Relaxed structures: P-3m1 TiSe2(0001) on C2/c YNbO4(010)

10 cells of TiSe2(0001) on 4 of YNbO4(010), with [11-20] along [100]; the film is strained by +2.9% and −4.5% in the plane and +1.4% along its normal. The learned potential PET-MAD placed the film on the substrate, for up to three pairs of terminations. DFT then relaxed up to 6 Å on each side of the interface, with the rest of the substrate held and the rest of the film rigid, and the same atoms of each slab alone.

The interface (32 Nb, 128 O, 40 Se, 20 Ti and 32 Y atoms), relaxed in r2SCAN+rVV10:
252
Lattice="-4.6716 5.2699 0 -10.9486 -10.5399 0 0 0 46.08" pbc="T T F"
O -10.796 -6.356 6.637
O -12.828 -4.173 6.635
O -7.755 -4.173 6.635
O -10.395 -1.086 6.637
O -5.322 -1.086 6.637
O -7.354 1.097 6.635
O -2.281 1.097 6.635
O -4.921 4.184 6.637
Y -9.479 -7.904 7.626
Y -9.078 -2.634 7.626
Y -4.005 -2.634 7.626
Y -3.603 2.636 7.626
Nb -11.816 -5.267 7.691
Nb -6.743 -5.267 7.691
Nb -6.341 0.003 7.691
Nb -1.268 0.003 7.691
O -10.99 -9.276 8.518
O -13.037 -6.535 8.512
O -7.964 -6.535 8.512
O -10.588 -4.006 8.518
O -5.515 -4.006 8.518
O -7.563 -1.265 8.512
O -2.49 -1.265 8.512
O -5.114 1.264 8.518
O -10.448 -6.584 9.324
O -13.179 -3.956 9.324
O -8.106 -3.956 9.324
O -10.047 -1.314 9.324
O -4.974 -1.314 9.324
O -7.705 1.314 9.324
O -2.632 1.314 9.324
O -4.572 3.956 9.324
Nb -14.352 -5.269 10.099
Nb -9.279 -5.269 10.099
Nb -8.878 0.001 10.099
Nb -3.805 0.001 10.099
Y -12.015 -7.904 10.348
Y -11.613 -2.634 10.348
Y -6.54 -2.634 10.348
Y -6.139 2.636 10.348
O -10.887 -9.696 11.224
O -13.145 -6.114 11.221
O -8.072 -6.114 11.221
O -10.486 -4.426 11.224
O -5.413 -4.426 11.224
O -7.67 -0.844 11.221
O -2.597 -0.844 11.221
O -5.012 0.844 11.224
O -10.674 -7.061 12.107
O -12.957 -3.478 12.107
O -7.884 -3.478 12.107
O -10.273 -1.791 12.107
O -5.2 -1.791 12.107
O -7.483 1.791 12.107
O -2.41 1.791 12.107
O -4.798 3.479 12.107
Y -11.816 -5.27 13.005
Y -6.742 -5.27 13.005
Y -6.341 0 13.005
Y -1.268 0 13.005
Nb -9.48 -7.905 13.247
Nb -9.078 -2.635 13.247
Nb -4.005 -2.635 13.247
Nb -3.604 2.635 13.247
O -10.64 -9.2 14.067
O -13.392 -6.609 14.067
O -8.319 -6.609 14.067
O -10.239 -3.93 14.067
O -5.166 -3.93 14.067
O -7.918 -1.339 14.067
O -2.845 -1.34 14.067
O -4.765 1.339 14.067
O -10.855 -6.609 14.761
O -12.775 -3.93 14.761
O -7.703 -3.93 14.761
O -10.454 -1.339 14.761
O -5.381 -1.339 14.761
O -7.301 1.34 14.761
O -2.228 1.34 14.761
O -4.98 3.93 14.761
Nb -12.016 -7.905 15.581
Nb -11.615 -2.635 15.581
Nb -6.542 -2.635 15.581
Nb -6.141 2.635 15.581
Y -14.352 -5.27 15.823
Y -9.279 -5.27 15.823
Y -8.878 0 15.823
Y -3.805 0 15.823
O -10.822 -8.748 16.721
O -13.211 -7.061 16.721
O -8.138 -7.061 16.721
O -10.42 -3.478 16.721
O -5.348 -3.479 16.721
O -7.736 -1.791 16.721
O -2.663 -1.791 16.721
O -4.946 1.791 16.721
O -10.621 -6.114 17.571
O -13.01 -4.426 17.571
O -7.937 -4.426 17.571
O -10.22 -0.844 17.571
O -5.147 -0.844 17.571
O -7.536 0.844 17.571
O -2.463 0.844 17.571
O -4.745 4.426 17.571
Y -9.48 -7.905 18.469
Y -9.078 -2.635 18.469
Y -4.005 -2.635 18.469
Y -3.604 2.635 18.469
Nb -11.816 -5.27 18.71
Nb -6.742 -5.27 18.71
Nb -6.341 0 18.71
Nb -1.268 0 18.71
O -11.056 -9.244 19.53
O -12.976 -6.565 19.53
O -7.903 -6.565 19.53
O -10.655 -3.974 19.53
O -5.582 -3.974 19.53
O -7.502 -1.296 19.53
O -2.429 -1.296 19.53
O -5.181 1.296 19.53
O -10.44 -6.565 20.225
O -13.191 -3.975 20.225
O -8.118 -3.974 20.225
O -10.038 -1.296 20.225
O -4.965 -1.296 20.225
O -7.717 1.296 20.225
O -2.644 1.296 20.225
O -4.564 3.974 20.225
Nb -14.352 -5.27 21.045
Nb -9.279 -5.27 21.045
Nb -8.878 0 21.045
Nb -3.805 0 21.045
Y -12.016 -7.905 21.286
Y -11.615 -2.635 21.286
Y -6.542 -2.635 21.286
Y -6.141 2.635 21.286
O -10.875 -9.696 22.184
O -13.158 -6.114 22.184
O -8.085 -6.114 22.184
O -10.473 -4.426 22.184
O -5.401 -4.426 22.184
O -7.683 -0.844 22.184
O -2.61 -0.844 22.184
O -4.999 0.844 22.184
O -5.203 -1.782 23.049
O -2.403 1.784 23.044
O -4.797 3.488 23.043
O -10.678 -7.054 23.063
O -12.952 -3.485 23.061
O -7.883 -3.486 23.056
O -10.281 -1.784 23.057
O -7.479 1.783 23.052
Y -11.815 -5.271 23.948
Y -6.747 -5.27 23.941
Y -6.342 0.003 23.94
Y -1.264 0.001 23.935
Nb -9.479 -7.906 24.193
Nb -9.083 -2.636 24.187
Nb -4.006 -2.632 24.178
Nb -3.599 2.638 24.175
O -4.79 1.338 24.948
O -10.666 -9.208 24.964
O -13.357 -6.607 24.96
O -8.293 -6.6 24.966
O -10.269 -3.939 24.965
O -5.195 -3.932 24.954
O -7.896 -1.328 24.955
O -2.816 -1.334 24.952
O -5.305 -1.341 25.746
O -2.308 1.357 25.737
O -4.889 3.91 25.73
O -10.772 -6.633 25.778
O -12.861 -3.918 25.765
O -7.792 -3.898 25.759
O -10.376 -1.362 25.763
O -7.377 1.358 25.762
Nb -6.575 -2.587 26.54
Nb -6.104 2.616 26.537
Nb -12.03 -7.903 26.554
Nb -11.605 -2.656 26.557
Y -14.37 -5.273 26.698
Y -9.261 -5.281 26.703
Y -8.913 0.04 26.684
Y -3.772 -0.017 26.677
O -11.042 -8.997 27.628
O -7.943 -6.856 27.632
O -13.054 -6.838 27.623
O -10.604 -3.742 27.627
O -5.561 -3.651 27.613
O -2.42 -1.561 27.609
O -7.585 -1.503 27.607
O -5.065 1.558 27.601
Se -9.606 -8.163 30.39
Se -11.951 -5.572 30.384
Se -8.354 -4.991 30.447
Se -2.32 1.765 30.374
Se -4.629 4.444 30.35
Se -4.79 -4.572 30.532
Se -10.696 -2.402 30.484
Se -3.613 -1.403 30.493
Se -5.933 1.268 30.501
Se -7.125 -1.87 30.565
Ti -11.556 -7.45 31.911
Ti -13.962 -4.959 31.884
Ti -1.879 -0.072 31.94
Ti -4.276 2.412 31.93
Ti -8.02 -7.067 31.961
Ti -10.311 -4.282 32.002
Ti -6.771 -3.904 32.057
Ti -9.035 -1.137 32.112
Ti -5.534 -0.739 32.076
Ti -7.803 2.039 32.066
Se -11.205 -9.5 33.442
Se -13.533 -6.816 33.439
Se -9.984 -6.361 33.485
Se -12.309 -3.683 33.489
Se -3.813 0.585 33.515
Se -6.161 3.183 33.511
Se -6.386 -5.793 33.58
Se -8.723 -3.215 33.584
Se -5.099 -2.616 33.603
Se -7.45 0.003 33.627
Se -9.55 -8.315 36.581
Se -11.886 -5.68 36.581
Se -8.294 -5.153 36.581
Se -10.63 -2.518 36.581
Se -7.039 -1.991 36.581
Se -3.448 -1.464 36.581
Se -9.375 0.644 36.581
Se -5.783 1.171 36.581
Se -2.192 1.698 36.581
Se -4.528 4.333 36.581
Ti -11.511 -7.65 38.111
Ti -7.92 -7.123 38.111
Ti -13.847 -5.015 38.111
Ti -10.256 -4.488 38.111
Ti -6.665 -3.961 38.111
Ti -9.001 -1.326 38.111
Ti -5.409 -0.799 38.111
Ti -1.818 -0.272 38.111
Ti -7.745 1.836 38.111
Ti -4.154 2.363 38.111
Se -11.127 -9.598 39.643
Se -13.463 -6.963 39.643
Se -9.872 -6.436 39.643
Se -6.28 -5.909 39.643
Se -12.207 -3.802 39.643
Se -8.616 -3.275 39.643
Se -5.025 -2.748 39.643
Se -7.361 -0.113 39.643
Se -3.77 0.414 39.643
Se -6.105 3.05 39.643

The strained slab of P-3m1 TiSe2(0001) alone (40 Se and 20 Ti atoms), relaxed in r2SCAN+rVV10:
60
Lattice="-4.6716 5.2699 0 -10.9486 -10.5399 0 0 0 22.4" pbc="T T F"
Se -9.654 -8.148 6.53
Se -12.003 -5.559 6.532
Se -8.398 -4.987 6.53
Se -4.821 -4.505 6.533
Se -10.747 -2.397 6.532
Se -7.144 -1.823 6.53
Se -3.565 -1.344 6.531
Se -5.888 1.338 6.53
Se -2.31 1.819 6.531
Se -4.632 4.5 6.529
Ti -11.579 -7.417 8.085
Ti -8.049 -7.024 8.066
Ti -13.976 -4.917 8.066
Ti -10.325 -4.255 8.084
Ti -6.79 -3.865 8.064
Ti -9.066 -1.095 8.086
Ti -5.538 -0.7 8.065
Ti -1.886 -0.039 8.084
Ti -7.814 2.07 8.085
Ti -4.282 2.461 8.065
Se -11.234 -9.461 9.613
Se -13.56 -6.789 9.608
Se -9.978 -6.299 9.614
Se -6.377 -5.734 9.608
Se -12.304 -3.627 9.608
Se -8.723 -3.137 9.613
Se -5.122 -2.573 9.608
Se -7.467 0.025 9.614
Se -3.866 0.59 9.608
Se -6.212 3.187 9.613
Se -9.581 -8.253 12.676
Se -11.917 -5.618 12.676
Se -8.326 -5.091 12.676
Se -10.661 -2.456 12.676
Se -7.07 -1.929 12.676
Se -3.479 -1.402 12.676
Se -9.406 0.706 12.676
Se -5.815 1.233 12.676
Se -2.223 1.76 12.676
Se -4.559 4.395 12.676
Ti -11.543 -7.588 14.207
Ti -7.951 -7.061 14.207
Ti -13.878 -4.953 14.207
Ti -10.287 -4.426 14.207
Ti -6.696 -3.899 14.207
Ti -9.032 -1.264 14.207
Ti -5.441 -0.737 14.207
Ti -1.849 -0.21 14.207
Ti -7.776 1.898 14.207
Ti -4.185 2.425 14.207
Se -11.158 -9.536 15.739
Se -13.494 -6.901 15.739
Se -9.903 -6.374 15.739
Se -6.312 -5.847 15.739
Se -12.239 -3.739 15.739
Se -8.647 -3.213 15.739
Se -5.056 -2.686 15.739
Se -7.392 -0.05 15.739
Se -3.801 0.476 15.739
Se -6.136 3.111 15.739
